Relaxed crystal structures

HfNb2C3 (I4/mmm), relaxed in r2SCAN:
{"group": "I4/mmm", "cell": {"a": 3.205, "c": 13.578}, "sites": [["Hf", "2a", 0, 0, 0], ["Nb", "4e", 0, 0, 0.3327], ["C", "2b", 0, 0, 0.5], ["C", "4e", 0, 0, 0.1684]]}

Nb2Cr2C3 (C2/m), relaxed in r2SCAN:
{"group": "C2/m", "cell": {"a": 10.38, "b": 3.028, "c": 5.163, "beta": 109.73}, "sites": [["Nb", "4i", 0.3886, 0, 0.162], ["Cr", "4i", 0.1566, 0, 0.3384], ["C", "2a", 0, 0, 0], ["C", "4i", 0.2433, 0, 0.7421]]}
